Relaxed crystal structures

Nb5Co4Ge (P4/mmm), relaxed in r2SCAN:
{"group": "P4/mmm", "cell": {"a": 3.192, "c": 14.762}, "sites": [["Nb", "1a", 0, 0, 0], ["Nb", "2g", 0, 0, 0.2018], ["Nb", "2g", 0, 0, 0.4014], ["Co", "2h", 0.5, 0.5, 0.1007], ["Co", "2h", 0.5, 0.5, 0.2995], ["Ge", "1d", 0.5, 0.5, 0.5]]}

Nb5Co4Ge (C2/m), relaxed in r2SCAN:
{"group": "C2/m", "cell": {"a": 8.67, "b": 4.87, "c": 13.956, "beta": 102.3}, "sites": [["Ge", "2a", 0, 0, 0], ["Ge", "2c", 0, 0, 0.5], ["Nb", "4i", 0.343, 0, 0.0277], ["Nb", "4i", 0.4051, 0, 0.2212], ["Nb", "4i", 0.4686, 0, 0.4036], ["Nb", "4i", 0.1066, 0, 0.3181], ["Nb", "4i", 0.7703, 0, 0.3143], ["Co", "4i", 0.8792, 0, 0.1426], ["Co", "8j", 0.1316, 0.2526, 0.1468], ["Co", "4f", 0.25, 0.25, 0.5]]}

Nb5Co4Ge (C2/m), relaxed in r2SCAN:
{"group": "C2/m", "cell": {"a": 12.989, "b": 4.443, "c": 5.385, "beta": 104.55}, "sites": [["Ge", "2a", 0, 0, 0], ["Co", "4i", 0.2013, 0, 0.7997], ["Co", "4i", 0.399, 0, 0.5945], ["Nb", "4i", 0.2028, 0, 0.3054], ["Nb", "4i", 0.3971, 0, 0.1013], ["Nb", "2c", 0, 0, 0.5]]}

Nb5Co4Ge (R3m), relaxed in r2SCAN:
{"group": "R3m", "cell": {"a": 4.378, "c": 26.805}, "sites": [["Co", "3a", 0, 0, 0.006], ["Ge", "3a", "2/3", "1/3", 0.0389], ["Nb", "3a", "1/3", "2/3", 0.0764], ["Nb", "3a", 0, 0, 0.1097], ["Co", "3a", "2/3", "1/3", 0.1442], ["Nb", "3a", "1/3", "2/3", 0.1759], ["Co", "3a", 0, 0, 0.2097], ["Nb", "3a", "2/3", "1/3", 0.2409], ["Co", "3a", "1/3", "2/3", 0.275], ["Nb", "3a", 0, 0, 0.3092]]}

Nb5Co4Ge (C2/m), relaxed in r2SCAN:
{"group": "C2/m", "cell": {"a": 8.45, "b": 4.973, "c": 14.053, "beta": 101.51}, "sites": [["Co", "2a", 0, 0, 0], ["Co", "2c", 0, 0, 0.5], ["Nb", "4i", 0.341, 0, 0.0243], ["Nb", "4i", 0.4067, 0, 0.2191], ["Nb", "4i", 0.467, 0, 0.4014], ["Nb", "4i", 0.1067, 0, 0.3193], ["Nb", "4i", 0.773, 0, 0.3175], ["Co", "4i", 0.8799, 0, 0.1446], ["Co", "8j", 0.1317, 0.2519, 0.1434], ["Ge", "4f", 0.25, 0.25, 0.5]]}

Nb5Co4Ge (P1), relaxed in r2SCAN:
{"group": "P1", "cell": {"a": 5.019, "b": 5.027, "c": 11.914, "alpha": 83.24, "beta": 83.07, "gamma": 82.28}, "sites": [["Nb", "1a", 0, 0, 0], ["Nb", "1a", 0.0197, 0.5384, 0.8402], ["Nb", "1a", 0.168, 0.1963, 0.2232], ["Nb", "1a", 0.3545, 0.8848, 0.5838], ["Nb", "1a", 0.3797, 0.4147, 0.4208], ["Nb", "1a", 0.51, 0.55, 0.011], ["Nb", "1a", 0.5591, 0.1048, 0.8413], ["Nb", "1a", 0.7314, 0.7576, 0.209], ["Nb", "1a", 0.8522, 0.3849, 0.5951], ["Nb", "1a", 0.9007, 0.937, 0.4325], ["Co", "1a", 0.0134, 0.4847, 0.0504], ["Co", "1a", 0.0977, 0.0386, 0.7914], ["Co", "1a", 0.2349, 0.6903, 0.2139], ["Co", "1a", 0.4322, 0.9109, 0.3706], ["Co", "1a", 0.4697, 0.0488, 0.0516], ["Co", "1a", 0.5085, 0.6323, 0.7932], ["Co", "1a", 0.6636, 0.2617, 0.2158], ["Co", "1a", 0.8839, 0.4632, 0.3735], ["Ge", "1a", 0.3379, 0.3686, 0.6555], ["Ge", "1a", 0.8345, 0.8687, 0.6605]]}

Nb5Co4Ge (Cm), relaxed in r2SCAN:
{"group": "Cm", "cell": {"a": 8.598, "b": 4.9, "c": 14.11, "beta": 101.74}, "sites": [["Co", "2a", 0, 0, 0], ["Ge", "2a", 0.0003, 0, 0.5062], ["Nb", "2a", 0.3442, 0, 0.0322], ["Nb", "2a", 0.6512, 0, 0.9756], ["Nb", "2a", 0.4089, 0, 0.2328], ["Nb", "2a", 0.5927, 0, 0.7836], ["Nb", "2a", 0.4693, 0, 0.4119], ["Nb", "2a", 0.5314, 0, 0.602], ["Nb", "2a", 0.1086, 0, 0.3248], ["Nb", "2a", 0.8906, 0, 0.6845], ["Nb", "2a", 0.7711, 0, 0.3261], ["Nb", "2a", 0.227, 0, 0.6857], ["Ge", "2a", 0.88, 0, 0.1478], ["Co", "2a", 0.12, 0, 0.8615], ["Co", "4b", 0.131, 0.2499, 0.1469], ["Co", "4b", 0.8661, 0.2534, 0.8598], ["Co", "4b", 0.2498, 0.2495, 0.5052]]}

Nb5Co4Ge (C2/m), relaxed in r2SCAN:
{"group": "C2/m", "cell": {"a": 8.539, "b": 4.986, "c": 47.656, "beta": 94.09}, "sites": [["Nb", "2a", 0, 0, 0], ["Nb", "4i", 0.3376, 0, 0.0083], ["Nb", "4i", 0.3511, 0, 0.0677], ["Nb", "4i", 0.0296, 0, 0.0939], ["Nb", "4i", 0.6925, 0, 0.0954], ["Nb", "4i", 0.3718, 0, 0.1215], ["Nb", "4i", 0.3903, 0, 0.1803], ["Nb", "4i", 0.725, 0, 0.1904], ["Nb", "4i", 0.0649, 0, 0.1969], ["Nb", "4i", 0.0872, 0, 0.2538], ["Nb", "4i", 0.4294, 0, 0.2821], ["Nb", "4i", 0.7627, 0, 0.2797], ["Nb", "4i", 0.1084, 0, 0.3077], ["Nb", "4i", 0.1226, 0, 0.367], ["Nb", "4i", 0.4555, 0, 0.3756], ["Nb", "4i", 0.7956, 0, 0.3854], ["Nb", "4i", 0.8144, 0, 0.4485], ["Nb", "4i", 0.4915, 0, 0.4691], ["Ge", "4i", 0.8314, 0, 0.0447], ["Co", "8j", 0.0903, 0.252, 0.0442], ["Ge", "4i", 0.8887, 0, 0.1447], ["Co", "8j", 0.1322, 0.2481, 0.1452], ["Co", "4i", 0.5727, 0, 0.2322], ["Co", "8j", 0.8321, 0.2577, 0.2324], ["Ge", "4i", 0.6294, 0, 0.3314], ["Co", "8j", 0.8696, 0.2473, 0.3312], ["Co", "4i", 0.3042, 0, 0.4191], ["Co", "8j", 0.5579, 0.2531, 0.4188], ["Co", "4i", 0.1555, 0, 0.4586], ["Ge", "2c", 0, 0, 0.5], ["Co", "4f", 0.25, 0.25, 0.5]]}

Nb5Co4Ge (Imma), relaxed in r2SCAN:
{"group": "Imma", "cell": {"a": 4.967, "b": 4.931, "c": 23.801}, "sites": [["Co", "4a", 0, 0, 0], ["Co", "8h", 0, 0.0035, 0.1805], ["Co", "4d", 0.25, 0.25, 0.75], ["Ge", "4e", 0, 0.25, 0.9094], ["Nb", "8i", 0.2557, 0.25, 0.0916], ["Nb", "4e", 0, 0.25, 0.5293], ["Nb", "4e", 0, 0.25, 0.6509], ["Nb", "4e", 0, 0.25, 0.285]]}

Nb5Co4Ge (P2/c), relaxed in r2SCAN:
{"group": "P2/c", "cell": {"a": 13.927, "b": 4.969, "c": 8.481, "beta": 101.53}, "sites": [["Ge", "2e", 0, 0.2502, 0.25], ["Ge", "2d", 0.5, 0, 0], ["Co", "2b", 0.5, 0.5, 0], ["Co", "2f", 0.5, 0.2619, 0.25], ["Nb", "4g", 0.0276, 0.7493, 0.0923], ["Nb", "4g", 0.2214, 0.7523, 0.1582], ["Nb", "4g", 0.4039, 0.7468, 0.2178], ["Nb", "4g", 0.3178, 0.7482, 0.8557], ["Nb", "4g", 0.3138, 0.7481, 0.5213], ["Co", "4g", 0.1466, 0.7494, 0.6314], ["Co", "4g", 0.1444, 0.001, 0.883], ["Co", "4g", 0.1451, 0.4985, 0.8829]]}

Nb5Co4Ge (C2/m), relaxed in r2SCAN:
{"group": "C2/m", "cell": {"a": 8.583, "b": 4.891, "c": 27.908, "beta": 95.88}, "sites": [["Ge", "2b", 0, 0.5, 0], ["Co", "4e", 0.25, 0.25, 0], ["Nb", "4i", 0.0192, 0, 0.0547], ["Nb", "4i", 0.3573, 0, 0.0848], ["Nb", "4i", 0.3929, 0, 0.1805], ["Nb", "4i", 0.0764, 0, 0.229], ["Nb", "4i", 0.7405, 0, 0.23], ["Nb", "4i", 0.4221, 0, 0.2708], ["Nb", "4i", 0.4549, 0, 0.3648], ["Nb", "4i", 0.1385, 0, 0.4095], ["Nb", "4i", 0.8009, 0, 0.4096], ["Nb", "4i", 0.4842, 0, 0.4534], ["Co", "4i", 0.6925, 0, 0.0729], ["Co", "4i", 0.8818, 0, 0.1415], ["Co", "8j", 0.1281, 0.2459, 0.1422], ["Ge", "4i", 0.9394, 0, 0.319], ["Co", "8j", 0.1891, 0.2501, 0.3193], ["Ge", "2c", 0, 0, 0.5], ["Co", "4f", 0.25, 0.25, 0.5]]}

NbCo (R-3m), relaxed in r2SCAN:
{"group": "R-3m", "cell": {"a": 4.868, "c": 41.35}, "sites": [["Nb", "6c", 0, 0, 0.1075], ["Nb", "6c", 0, 0, 0.2273], ["Nb", "6c", 0, 0, 0.3422], ["Nb", "6c", 0, 0, 0.4077], ["Nb", "6c", 0, 0, 0.4694], ["Co", "3a", 0, 0, 0], ["Co", "9d", 0.5, 0, 0.5], ["Co", "18h", 0.1653, 0.8347, 0.7147]]}
